Relaxed structures from a DFT study of the etch step *OH + *OH → *O + H2O(g) (H2O forming from OH and a neighbouring OH; once the site has reacted with 2 HBr) on bare rutile TiO2(110)

They can include metastable forms and reference structures, such as a clean host or a free molecule. Learned potentials proposed many of the starting structures, and made any amorphous part.

A slab (H12O78Ti36), relaxed in r2SCAN+rVV10 with the first 54 atoms held:
126
Lattice="10.9719 0 0 3.3121 10.4601 0 0 0 25" pbc="T T F"
H 0.693 0.504 6
H 3.074 2.247 6
H 5.455 3.991 6
H 7.835 5.734 6
H 10.216 7.477 6
H 12.597 9.221 6
H 6.201 1.511 6.433
O 2.484 1.582 6.391
O 4.865 3.325 6.391
H 8.581 3.255 6.433
H 10.962 4.998 6.433
O 7.245 5.068 6.391
H 2.371 6.741 6.433
O 9.626 6.812 6.391
H 4.751 8.485 6.433
O 12.007 8.555 6.391
H 7.132 10.228 6.433
O 3.415 10.299 6.391
O 6.676 0.872 7.001
O 9.057 2.615 7.001
O 11.438 4.358 7.001
O 2.846 6.102 7.001
O 5.227 7.845 7.001
O 7.608 9.588 7.001
Ti 0 0 8.27
Ti 5.486 0 8.27
O 9.032 0.152 8.27
O 4.321 1.591 8.27
Ti 2.381 1.743 8.27
Ti 7.867 1.743 8.27
O 11.413 1.895 8.27
O 6.701 3.335 8.27
Ti 4.761 3.487 8.27
Ti 10.247 3.487 8.27
O 2.821 3.639 8.27
O 9.082 5.078 8.27
Ti 1.656 5.23 8.27
Ti 7.142 5.23 8.27
O 5.202 5.382 8.27
O 11.463 6.821 8.27
Ti 4.037 6.973 8.27
Ti 9.523 6.973 8.27
O 7.583 7.125 8.27
O 2.871 8.565 8.27
Ti 6.417 8.717 8.27
Ti 11.903 8.717 8.27
O 9.963 8.869 8.27
O 5.252 10.308 8.27
O 6.676 0.872 9.538
O 9.057 2.615 9.538
O 11.438 4.358 9.538
O 2.846 6.102 9.538
O 5.227 7.845 9.538
O 7.608 9.588 9.538
O 2.402 1.73 10.308
O 4.783 3.473 10.308
O 7.163 5.217 10.308
O 9.544 6.96 10.308
O 11.926 8.702 10.308
O 3.333 10.447 10.308
Ti 1.232 0.832 11.469
Ti 3.613 2.575 11.469
Ti 5.994 4.318 11.469
Ti 8.375 6.061 11.469
Ti 10.755 7.805 11.469
Ti 13.136 9.548 11.469
O 8.645 0.692 11.554
O 4.74 1.029 11.565
O 11.025 2.435 11.553
O 7.12 2.773 11.565
O 2.434 4.178 11.555
O 9.501 4.516 11.566
O 4.815 5.922 11.555
O 11.882 6.259 11.564
O 7.195 7.665 11.554
O 3.291 8.003 11.565
O 9.576 9.408 11.553
O 5.672 9.746 11.565
Ti 6.71 0.835 11.688
Ti 9.09 2.579 11.689
Ti 11.471 4.323 11.689
Ti 2.88 6.066 11.688
Ti 5.261 7.809 11.689
Ti 7.641 9.553 11.689
O 2.397 1.735 12.846
O 4.777 3.48 12.846
O 7.156 5.224 12.846
O 9.538 6.966 12.846
O 11.918 8.71 12.846
O 3.327 10.454 12.846
O 6.699 0.853 13.53
O 9.081 2.598 13.53
O 11.459 4.339 13.53
O 2.868 6.083 13.53
O 5.25 7.827 13.53
O 7.629 9.57 13.53
Ti 2.398 1.732 14.642
Ti 4.779 3.475 14.642
Ti 7.16 5.219 14.642
Ti 9.54 6.962 14.642
Ti 11.921 8.705 14.641
Ti 3.329 10.449 14.641
O 9.081 0.098 14.97
O 4.309 1.619 14.96
Ti 7.885 1.732 15.017
O 11.461 1.841 14.968
O 6.69 3.362 14.956
Ti 10.266 3.475 15.019
O 2.869 3.585 14.965
O 9.071 5.105 14.958
Ti 1.674 5.218 15.017
O 5.251 5.328 14.968
O 11.451 6.849 14.959
Ti 4.056 6.961 15.017
O 7.631 7.072 14.968
O 2.861 8.592 14.957
Ti 6.436 8.705 15.019
O 10.012 8.815 14.967
O 5.24 10.336 14.961
Ti 8.817 10.448 15.017
O 6.694 0.861 16.078
O 9.074 2.603 16.079
O 11.456 4.348 16.08
O 2.863 6.093 16.078
O 5.244 7.834 16.079
O 7.626 9.578 16.079

A slab (BrH13O78Ti36), relaxed in r2SCAN+rVV10 with the first 54 atoms held:
128
Lattice="10.9719 0 0 3.3121 10.4601 0 0 0 25" pbc="T T F"
H 0.693 0.504 6
H 3.074 2.247 6
H 5.455 3.991 6
H 7.835 5.734 6
H 10.216 7.477 6
H 12.597 9.221 6
H 6.201 1.511 6.433
O 2.484 1.582 6.391
O 4.865 3.325 6.391
H 8.581 3.255 6.433
H 10.962 4.998 6.433
O 7.245 5.068 6.391
H 2.371 6.741 6.433
O 9.626 6.812 6.391
H 4.751 8.485 6.433
O 12.007 8.555 6.391
H 7.132 10.228 6.433
O 3.415 10.299 6.391
O 6.676 0.872 7.001
O 9.057 2.615 7.001
O 11.438 4.358 7.001
O 2.846 6.102 7.001
O 5.227 7.845 7.001
O 7.608 9.588 7.001
Ti 0 0 8.27
Ti 5.486 0 8.27
O 9.032 0.152 8.27
O 4.321 1.591 8.27
Ti 2.381 1.743 8.27
Ti 7.867 1.743 8.27
O 11.413 1.895 8.27
O 6.701 3.335 8.27
Ti 4.761 3.487 8.27
Ti 10.247 3.487 8.27
O 2.821 3.639 8.27
O 9.082 5.078 8.27
Ti 1.656 5.23 8.27
Ti 7.142 5.23 8.27
O 5.202 5.382 8.27
O 11.463 6.821 8.27
Ti 4.037 6.973 8.27
Ti 9.523 6.973 8.27
O 7.583 7.125 8.27
O 2.871 8.565 8.27
Ti 6.417 8.717 8.27
Ti 11.903 8.717 8.27
O 9.963 8.869 8.27
O 5.252 10.308 8.27
O 6.676 0.872 9.538
O 9.057 2.615 9.538
O 11.438 4.358 9.538
O 2.846 6.102 9.538
O 5.227 7.845 9.538
O 7.608 9.588 9.538
O 2.385 1.72 10.302
O 4.779 3.478 10.295
O 7.158 5.224 10.305
O 9.541 6.965 10.295
O 11.939 8.717 10.301
O 3.333 10.448 10.319
Ti 3.562 2.572 11.416
Ti 10.774 7.852 11.418
O 4.744 1.027 11.547
O 7.112 2.774 11.543
O 2.422 4.18 11.538
Ti 5.97 4.334 11.465
O 9.503 4.524 11.542
O 4.81 5.923 11.549
Ti 8.365 6.092 11.465
O 11.883 6.255 11.547
O 7.196 7.67 11.549
O 9.578 9.42 11.538
O 8.629 0.701 11.556
Ti 1.16 0.816 11.569
Ti 6.695 0.849 11.608
O 11.021 2.453 11.556
Ti 11.461 4.344 11.608
O 3.294 7.99 11.575
Ti 13.174 9.611 11.567
O 5.683 9.74 11.575
Ti 9.072 2.605 11.69
Ti 2.868 6.088 11.676
Ti 5.249 7.825 11.678
Ti 7.623 9.574 11.676
O 2.417 1.747 12.831
O 4.774 3.482 12.835
O 7.159 5.221 12.841
O 9.537 6.97 12.835
O 11.903 8.693 12.83
O 3.327 10.454 12.857
O 6.686 0.876 13.516
O 9.045 2.642 13.52
O 11.441 4.359 13.516
O 2.859 6.068 13.533
O 5.26 7.812 13.531
O 7.646 9.574 13.533
Ti 2.394 1.73 14.62
Ti 4.767 3.479 14.621
Ti 7.168 5.207 14.634
Ti 9.541 6.975 14.622
Ti 11.927 8.711 14.62
O 9.038 0.109 14.874
Ti 7.786 1.674 14.889
O 11.463 1.885 14.874
Ti 10.35 3.551 14.889
O 2.845 8.572 14.907
O 5.264 10.344 14.907
O 4.313 1.621 14.951
O 6.701 3.356 14.952
O 2.872 3.596 14.952
O 9.074 5.094 14.952
Ti 1.707 5.252 15.004
O 5.256 5.329 14.966
O 11.448 6.846 14.953
Ti 4.071 6.963 15.001
O 7.63 7.067 14.966
Ti 6.429 8.691 15.001
O 10.001 8.817 14.953
Ti 8.776 10.425 15.004
Ti 3.328 10.454 15.019
O 6.705 0.857 16.049
O 11.455 4.335 16.049
O 9.095 2.575 16.108
O 2.871 6.101 16.08
O 5.234 7.849 16.073
O 7.613 9.574 16.08
H 9.482 2.045 16.827
Br 10.91 0.097 17.454

A slab (Br2H14O78Ti36), relaxed in r2SCAN+rVV10 with the first 54 atoms held:
130
Lattice="10.9719 0 0 3.3121 10.4601 0 0 0 25" pbc="T T F"
H 0.693 0.504 6
H 3.074 2.247 6
H 5.455 3.991 6
H 7.835 5.734 6
H 10.216 7.477 6
H 12.597 9.221 6
H 6.201 1.511 6.433
O 2.484 1.582 6.391
O 4.865 3.325 6.391
H 8.581 3.255 6.433
H 10.962 4.998 6.433
O 7.245 5.068 6.391
H 2.371 6.741 6.433
O 9.626 6.812 6.391
H 4.751 8.485 6.433
O 12.007 8.555 6.391
H 7.132 10.228 6.433
O 3.415 10.299 6.391
O 6.676 0.872 7.001
O 9.057 2.615 7.001
O 11.438 4.358 7.001
O 2.846 6.102 7.001
O 5.227 7.845 7.001
O 7.608 9.588 7.001
Ti 0 0 8.27
Ti 5.486 0 8.27
O 9.032 0.152 8.27
O 4.321 1.591 8.27
Ti 2.381 1.743 8.27
Ti 7.867 1.743 8.27
O 11.413 1.895 8.27
O 6.701 3.335 8.27
Ti 4.761 3.487 8.27
Ti 10.247 3.487 8.27
O 2.821 3.639 8.27
O 9.082 5.078 8.27
Ti 1.656 5.23 8.27
Ti 7.142 5.23 8.27
O 5.202 5.382 8.27
O 11.463 6.821 8.27
Ti 4.037 6.973 8.27
Ti 9.523 6.973 8.27
O 7.583 7.125 8.27
O 2.871 8.565 8.27
Ti 6.417 8.717 8.27
Ti 11.903 8.717 8.27
O 9.963 8.869 8.27
O 5.252 10.308 8.27
O 6.676 0.872 9.538
O 9.057 2.615 9.538
O 11.438 4.358 9.538
O 2.846 6.102 9.538
O 5.227 7.845 9.538
O 7.608 9.588 9.538
O 2.381 1.722 10.289
O 4.779 3.482 10.289
O 7.157 5.223 10.289
O 9.558 6.978 10.288
O 11.941 8.721 10.318
O 3.313 10.437 10.319
Ti 3.541 2.594 11.417
Ti 8.38 6.133 11.416
Ti 1.128 0.798 11.506
O 4.747 1.03 11.531
O 11.004 2.451 11.545
O 7.118 2.777 11.518
O 2.422 4.182 11.533
Ti 5.973 4.346 11.461
O 9.499 4.51 11.53
O 4.812 5.926 11.539
O 7.196 7.678 11.533
Ti 10.818 7.896 11.506
O 9.568 9.433 11.545
O 8.628 0.715 11.555
Ti 6.681 0.858 11.583
Ti 9.078 2.609 11.585
Ti 11.446 4.36 11.625
O 11.889 6.248 11.555
O 3.304 7.986 11.584
Ti 7.612 9.586 11.625
O 5.681 9.736 11.555
Ti 2.865 6.095 11.666
Ti 5.239 7.829 11.665
Ti 13.113 9.58 11.691
O 2.423 1.751 12.807
O 4.781 3.48 12.827
O 7.156 5.219 12.827
O 9.517 6.946 12.807
O 0.029 0.004 12.868
O 11.905 8.701 12.868
O 6.685 0.917 13.515
O 9.023 2.629 13.514
O 11.44 4.355 13.51
O 2.878 6.065 13.531
O 5.264 7.812 13.532
O 7.621 9.592 13.511
Ti 2.377 1.744 14.589
Ti 4.787 3.462 14.614
Ti 7.17 5.207 14.614
Ti 9.535 6.986 14.588
Ti 7.889 1.724 14.713
O 11.471 1.913 14.809
O 9.942 8.827 14.808
O 9.048 0.142 14.867
O 4.331 1.616 14.935
O 6.711 3.335 14.94
O 2.883 3.599 14.942
Ti 10.355 3.572 14.915
O 9.068 5.085 14.935
O 11.427 6.812 14.864
O 7.615 7.064 14.942
O 2.861 8.593 14.915
O 5.285 10.348 14.865
Ti 8.698 10.392 14.914
Ti 1.72 5.246 14.982
O 5.256 5.321 14.971
Ti 4.065 6.949 14.993
Ti 6.396 8.67 14.982
Ti 11.91 8.691 14.974
Ti 3.347 10.456 14.973
O 6.719 0.826 16.095
O 9.1 2.57 16.095
O 11.467 4.342 16.053
O 2.855 6.112 16.071
O 5.227 7.849 16.072
O 7.627 9.564 16.053
H 7.127 0.255 16.773
H 9.522 2.008 16.772
Br 0.144 0.282 17.403
Br 11.604 8.673 17.404

A slab (Br2H14O78Ti36), relaxed in r2SCAN+rVV10 with the first 54 atoms held:
130
Lattice="10.9719 0 0 3.3121 10.4601 0 0 0 25" pbc="T T F"
H 0.693 0.504 6
H 3.074 2.247 6
H 5.455 3.991 6
H 7.835 5.734 6
H 10.216 7.477 6
H 12.597 9.221 6
H 6.201 1.511 6.433
O 2.484 1.582 6.391
O 4.865 3.325 6.391
H 8.581 3.255 6.433
H 10.962 4.998 6.433
O 7.245 5.068 6.391
H 2.371 6.741 6.433
O 9.626 6.812 6.391
H 4.751 8.485 6.433
O 12.007 8.555 6.391
H 7.132 10.228 6.433
O 3.415 10.299 6.391
O 6.676 0.872 7.001
O 9.057 2.615 7.001
O 11.438 4.358 7.001
O 2.846 6.102 7.001
O 5.227 7.845 7.001
O 7.608 9.588 7.001
Ti 0 0 8.27
Ti 5.486 0 8.27
O 9.032 0.152 8.27
O 4.321 1.591 8.27
Ti 2.381 1.743 8.27
Ti 7.867 1.743 8.27
O 11.413 1.895 8.27
O 6.701 3.335 8.27
Ti 4.761 3.487 8.27
Ti 10.247 3.487 8.27
O 2.821 3.639 8.27
O 9.082 5.078 8.27
Ti 1.656 5.23 8.27
Ti 7.142 5.23 8.27
O 5.202 5.382 8.27
O 11.463 6.821 8.27
Ti 4.037 6.973 8.27
Ti 9.523 6.973 8.27
O 7.583 7.125 8.27
O 2.871 8.565 8.27
Ti 6.417 8.717 8.27
Ti 11.903 8.717 8.27
O 9.963 8.869 8.27
O 5.252 10.308 8.27
O 6.676 0.872 9.538
O 9.057 2.615 9.538
O 11.438 4.358 9.538
O 2.846 6.102 9.538
O 5.227 7.845 9.538
O 7.608 9.588 9.538
O 2.391 1.721 10.297
O 4.782 3.475 10.281
O 7.172 5.231 10.296
O 9.54 6.965 10.304
O 11.923 8.706 10.303
O 3.335 10.448 10.304
Ti 3.571 2.569 11.408
Ti 5.995 4.382 11.408
O 8.633 0.712 11.54
O 4.747 1.028 11.544
O 11.015 2.448 11.53
O 7.128 2.772 11.533
O 2.425 4.184 11.52
O 9.509 4.508 11.543
O 4.806 5.928 11.532
Ti 10.712 7.829 11.495
O 9.574 9.43 11.546
Ti 13.14 9.583 11.499
Ti 1.14 0.811 11.588
Ti 6.693 0.856 11.629
Ti 9.056 2.61 11.578
Ti 11.472 4.339 11.578
Ti 2.862 6.094 11.63
Ti 8.427 6.14 11.589
O 11.891 6.244 11.552
O 7.184 7.678 11.556
O 3.29 7.985 11.558
O 5.681 9.738 11.568
Ti 5.253 7.83 11.664
Ti 7.616 9.578 11.663
O 2.412 1.751 12.824
O 4.776 3.482 12.825
O 7.14 5.213 12.824
O 9.541 6.968 12.848
O 11.918 8.712 12.817
O 3.324 10.453 12.846
O 6.687 0.887 13.522
O 9.063 2.631 13.508
O 11.469 4.315 13.508
O 2.873 6.057 13.521
O 5.238 7.814 13.529
O 7.634 9.592 13.529
Ti 2.379 1.744 14.614
Ti 4.778 3.477 14.597
Ti 7.178 5.21 14.614
Ti 11.921 8.707 14.596
Ti 10.265 3.475 14.681
O 9.071 5.045 14.846
O 9.04 0.115 14.867
Ti 7.778 1.664 14.928
O 11.458 1.905 14.852
O 6.7 3.348 14.94
O 2.858 3.603 14.946
Ti 1.779 5.288 14.928
O 11.49 6.837 14.861
O 7.602 7.06 14.903
O 2.855 8.574 14.898
O 10.015 8.838 14.903
O 5.268 10.352 14.898
O 4.307 1.623 14.951
O 5.251 5.328 14.958
Ti 4.113 6.974 14.99
Ti 9.549 6.983 14.98
Ti 6.436 8.706 14.981
Ti 3.323 10.43 14.985
Ti 8.759 10.437 14.988
O 6.696 0.846 16.062
O 9.111 2.59 16.087
O 11.417 4.363 16.086
O 2.859 6.108 16.062
O 5.245 7.854 16.069
O 7.623 9.56 16.069
H 9.55 2.052 16.771
H 10.977 4.902 16.769
Br 10.923 0.129 17.425
Br 9.61 6.818 17.423

A slab (Br2H12O77Ti36), relaxed in r2SCAN+rVV10 with the first 54 atoms held:
127
Lattice="10.9719 0 0 3.3121 10.4601 0 0 0 25" pbc="T T F"
H 0.693 0.504 6
H 3.074 2.247 6
H 5.455 3.991 6
H 7.835 5.734 6
H 10.216 7.477 6
H 12.597 9.221 6
H 6.201 1.511 6.433
O 2.484 1.582 6.391
O 4.865 3.325 6.391
H 8.581 3.255 6.433
H 10.962 4.998 6.433
O 7.245 5.068 6.391
H 2.371 6.741 6.433
O 9.626 6.812 6.391
H 4.751 8.485 6.433
O 12.007 8.555 6.391
H 7.132 10.228 6.433
O 3.415 10.298 6.391
O 6.676 0.872 7.001
O 9.057 2.615 7.001
O 11.438 4.358 7.001
O 2.846 6.102 7.001
O 5.227 7.845 7.001
O 7.608 9.588 7.001
Ti 0 0 8.27
Ti 5.486 0 8.27
O 9.032 0.152 8.27
O 4.321 1.591 8.27
Ti 2.381 1.743 8.27
Ti 7.867 1.743 8.27
O 11.413 1.895 8.27
O 6.701 3.335 8.27
Ti 4.761 3.487 8.27
Ti 10.247 3.487 8.27
O 2.822 3.639 8.27
O 9.082 5.078 8.27
Ti 1.656 5.23 8.27
Ti 7.142 5.23 8.27
O 5.202 5.382 8.27
O 11.463 6.821 8.27
Ti 4.037 6.973 8.27
Ti 9.523 6.973 8.27
O 7.583 7.125 8.27
O 2.871 8.565 8.27
Ti 6.417 8.717 8.27
Ti 11.903 8.717 8.27
O 9.964 8.869 8.27
O 5.252 10.308 8.27
O 6.676 0.872 9.538
O 9.057 2.615 9.538
O 11.438 4.358 9.538
O 2.846 6.102 9.538
O 5.227 7.845 9.538
O 7.608 9.588 9.538
O 2.387 1.733 10.298
O 4.788 3.471 10.286
O 7.172 5.22 10.298
O 9.543 6.956 10.302
O 11.919 8.716 10.303
O 3.327 10.458 10.306
Ti 3.573 2.558 11.412
Ti 6 4.383 11.412
Ti 6.704 0.819 11.483
O 4.747 1.024 11.53
O 2.423 4.185 11.522
Ti 11.482 4.324 11.483
O 4.81 5.929 11.548
O 11.899 6.247 11.536
Ti 10.731 7.789 11.509
O 9.57 9.433 11.531
Ti 13.147 9.571 11.503
O 8.619 0.715 11.566
Ti 1.135 0.79 11.612
O 11.012 2.463 11.573
O 7.131 2.764 11.566
O 9.513 4.496 11.578
Ti 8.424 6.168 11.613
O 7.185 7.68 11.565
O 3.291 7.985 11.565
O 5.683 9.741 11.572
Ti 9.048 2.631 11.693
Ti 2.872 6.083 11.704
Ti 5.248 7.83 11.675
Ti 7.617 9.582 11.706
O 2.41 1.751 12.835
O 4.774 3.478 12.836
O 7.152 5.21 12.832
O 9.552 6.965 12.838
O 11.911 8.712 12.827
O 3.318 10.452 12.837
O 6.595 0.827 13.481
O 11.536 4.42 13.474
O 5.241 7.826 13.536
O 9.057 2.615 13.618
O 2.879 6.076 13.552
O 7.622 9.59 13.552
Ti 2.382 1.733 14.628
Ti 4.773 3.485 14.609
Ti 10.459 3.643 14.644
Ti 7.186 5.21 14.624
Ti 11.92 8.705 14.609
Ti 7.668 1.594 14.659
O 9.025 0.166 14.876
O 11.418 1.919 14.872
O 6.73 3.328 14.94
O 9.067 5.02 14.925
O 11.491 6.87 14.92
O 7.607 7.055 14.922
O 2.837 8.598 14.924
O 10 8.837 14.935
O 5.247 10.366 14.925
O 4.287 1.613 14.963
O 2.878 3.607 14.961
Ti 1.746 5.27 15.048
O 5.263 5.321 14.968
Ti 4.077 6.978 15.011
Ti 6.406 8.695 15
Ti 10.948 0.023 15.085
Ti 9.548 6.992 15.14
Ti 8.731 10.416 15.052
O 6.707 0.878 16.001
O 11.429 4.343 15.988
O 2.894 6.124 16.119
O 5.235 7.851 16.087
O 7.588 9.548 16.113
Br 10.9 0.121 17.467
Br 9.547 6.924 17.504

A slab (Br2H12O77Ti36), relaxed in r2SCAN+rVV10 with the first 54 atoms held:
127
Lattice="10.9719 0 0 3.3121 10.4601 0 0 0 25" pbc="T T F"
H 0.69 0.5 6
H 3.07 2.25 6
H 5.45 3.99 6
H 7.84 5.73 6
H 10.22 7.48 6
H 12.6 9.22 6
H 6.2 1.51 6.43
O 2.48 1.58 6.39
O 4.86 3.33 6.39
H 8.58 3.25 6.43
H 10.96 5 6.43
O 7.25 5.07 6.39
H 2.37 6.74 6.43
O 9.63 6.81 6.39
H 4.75 8.48 6.43
O 12.01 8.56 6.39
H 7.13 10.23 6.43
O 3.42 10.3 6.39
O 6.68 0.87 7
O 9.06 2.62 7
O 11.44 4.36 7
O 2.85 6.1 7
O 5.23 7.85 7
O 7.61 9.59 7
Ti 0 0 8.27
Ti 5.49 0 8.27
O 9.03 0.15 8.27
O 4.32 1.59 8.27
Ti 2.38 1.74 8.27
Ti 7.87 1.74 8.27
O 11.41 1.9 8.27
O 6.7 3.33 8.27
Ti 4.76 3.49 8.27
Ti 10.25 3.49 8.27
O 2.82 3.64 8.27
O 9.08 5.08 8.27
Ti 1.66 5.23 8.27
Ti 7.14 5.23 8.27
O 5.2 5.38 8.27
O 11.46 6.82 8.27
Ti 4.04 6.97 8.27
Ti 9.52 6.97 8.27
O 7.58 7.13 8.27
O 2.87 8.56 8.27
Ti 6.42 8.72 8.27
Ti 11.9 8.72 8.27
O 9.96 8.87 8.27
O 5.25 10.31 8.27
O 6.68 0.87 9.54
O 9.06 2.62 9.54
O 11.44 4.36 9.54
O 2.85 6.1 9.54
O 5.23 7.85 9.54
O 7.61 9.59 9.54
O 2.399 1.737 10.294
O 4.777 3.481 10.303
O 7.164 5.217 10.291
O 9.558 6.972 10.297
O 11.924 8.707 10.311
O 3.317 10.445 10.296
Ti 1.178 0.827 11.414
Ti 8.392 6.12 11.414
Ti 3.588 2.59 11.467
O 7.127 2.779 11.548
Ti 5.981 4.356 11.468
O 4.809 5.924 11.535
O 7.194 7.675 11.539
O 8.642 0.718 11.551
O 4.738 1.035 11.552
O 11.017 2.446 11.551
Ti 9.08 2.597 11.577
O 2.429 4.185 11.555
O 9.51 4.516 11.563
Ti 2.859 6.086 11.578
O 11.891 6.243 11.577
Ti 10.785 7.894 11.576
O 3.299 7.989 11.56
O 9.564 9.423 11.556
Ti 13.057 9.526 11.579
O 5.671 9.743 11.55
Ti 6.69 0.868 11.677
Ti 11.451 4.351 11.734
Ti 5.247 7.834 11.672
Ti 7.623 9.573 11.668
O 0.03 0.002 12.826
O 2.393 1.741 12.831
O 4.781 3.479 12.836
O 7.151 5.23 12.828
O 9.524 6.958 12.827
O 11.919 8.715 12.839
O 6.675 0.874 13.523
O 9.068 2.612 13.517
O 2.887 6.08 13.512
O 5.264 7.831 13.524
O 7.615 9.585 13.526
O 11.458 4.335 13.593
Ti 2.373 1.754 14.619
Ti 4.783 3.472 14.633
Ti 7.159 5.235 14.617
Ti 9.566 6.953 14.618
Ti 3.322 10.437 14.618
O 9.081 0.121 14.911
O 11.44 1.87 14.929
O 6.68 3.359 14.946
Ti 10.121 3.376 14.877
O 2.858 3.617 14.932
O 9.077 5.082 14.919
Ti 1.816 5.327 14.859
O 11.46 6.811 14.884
O 2.899 8.607 14.905
O 9.981 8.801 14.917
O 5.241 10.356 14.948
O 4.295 1.631 14.957
Ti 7.819 1.693 14.993
O 5.257 5.339 14.953
Ti 4.122 7.009 14.993
O 7.639 7.071 14.953
Ti 6.454 8.725 15.004
Ti 8.79 10.437 14.995
Ti 11.916 8.716 15.138
O 9.032 2.577 16.044
O 2.895 6.133 16.032
O 6.673 0.835 16.075
O 5.269 7.857 16.084
O 7.625 9.582 16.083
Br 11.448 4.371 16.896
Br 11.926 8.666 17.5

A slab (Br2H12O77Ti36), relaxed in r2SCAN+rVV10 with the first 54 atoms held:
127
Lattice="10.9719 0 0 3.3121 10.4601 0 0 0 25" pbc="T T F"
H 0.69 0.5 6
H 3.07 2.25 6
H 5.45 3.99 6
H 7.84 5.73 6
H 10.22 7.48 6
H 12.6 9.22 6
H 6.2 1.51 6.43
O 2.48 1.58 6.39
O 4.86 3.33 6.39
H 8.58 3.25 6.43
H 10.96 5 6.43
O 7.25 5.07 6.39
H 2.37 6.74 6.43
O 9.63 6.81 6.39
H 4.75 8.48 6.43
O 12.01 8.56 6.39
H 7.13 10.23 6.43
O 3.42 10.3 6.39
O 6.68 0.87 7
O 9.06 2.62 7
O 11.44 4.36 7
O 2.85 6.1 7
O 5.23 7.85 7
O 7.61 9.59 7
Ti 0 0 8.27
Ti 5.49 0 8.27
O 9.03 0.15 8.27
O 4.32 1.59 8.27
Ti 2.38 1.74 8.27
Ti 7.87 1.74 8.27
O 11.41 1.9 8.27
O 6.7 3.33 8.27
Ti 4.76 3.49 8.27
Ti 10.25 3.49 8.27
O 2.82 3.64 8.27
O 9.08 5.08 8.27
Ti 1.66 5.23 8.27
Ti 7.14 5.23 8.27
O 5.2 5.38 8.27
O 11.46 6.82 8.27
Ti 4.04 6.97 8.27
Ti 9.52 6.97 8.27
O 7.58 7.13 8.27
O 2.87 8.56 8.27
Ti 6.42 8.72 8.27
Ti 11.9 8.72 8.27
O 9.96 8.87 8.27
O 5.25 10.31 8.27
O 6.68 0.87 9.54
O 9.06 2.62 9.54
O 11.44 4.36 9.54
O 2.85 6.1 9.54
O 5.23 7.85 9.54
O 7.61 9.59 9.54
O 0.014 -0.001 10.291
O 2.395 1.741 10.303
O 4.775 3.486 10.292
O 7.176 5.235 10.296
O 9.541 6.966 10.314
O 11.906 8.699 10.297
Ti 6.009 4.382 11.414
Ti 13.077 9.549 11.415
O 8.641 0.707 11.543
Ti 1.204 0.853 11.465
O 4.738 1.039 11.544
Ti 3.606 2.607 11.465
O 7.133 2.778 11.537
O 4.806 5.932 11.543
O 3.284 7.995 11.537
O 5.666 9.753 11.545
O 11.021 2.446 11.563
Ti 9.07 2.61 11.576
O 2.428 4.187 11.563
O 9.51 4.505 11.573
Ti 2.852 6.096 11.581
Ti 8.412 6.144 11.58
O 11.894 6.249 11.573
O 7.178 7.681 11.561
Ti 10.661 7.804 11.578
O 9.569 9.431 11.561
Ti 6.694 0.866 11.673
Ti 11.453 4.35 11.744
Ti 5.243 7.833 11.67
Ti 7.618 9.584 11.668
O 2.395 1.74 12.834
O 4.788 3.478 12.824
O 7.148 5.209 12.828
O 9.539 6.969 12.843
O 11.938 8.716 12.829
O 3.327 10.444 12.824
O 6.676 0.887 13.523
O 9.062 2.606 13.519
O 2.867 6.103 13.519
O 5.225 7.86 13.522
O 7.602 9.611 13.519
O 11.453 4.352 13.602
Ti 2.364 1.781 14.628
Ti 4.787 3.484 14.612
Ti 7.165 5.236 14.621
Ti 11.906 8.707 14.621
Ti 3.321 10.445 14.612
O 9.062 0.102 14.936
O 11.426 1.866 14.899
O 6.679 3.364 14.947
Ti 10.107 3.393 14.871
O 2.86 3.628 14.9
O 9.07 5.085 14.944
Ti 1.802 5.345 14.875
O 5.255 5.349 14.936
O 11.474 6.845 14.944
O 7.594 7.08 14.887
O 2.866 8.606 14.946
O 10.018 8.856 14.887
Ti 5.466 0.003 14.989
O 4.284 1.641 14.958
Ti 7.819 1.692 15.004
Ti 4.116 7.014 15.002
Ti 6.435 8.748 14.988
O 5.231 10.368 14.958
Ti 9.517 6.997 15.142
O 9.033 2.581 16.046
O 2.901 6.126 16.046
O 6.659 0.849 16.082
O 5.268 7.866 16.081
O 7.623 9.582 16.066
Br 11.526 4.252 16.889
Br 9.434 7.112 17.504
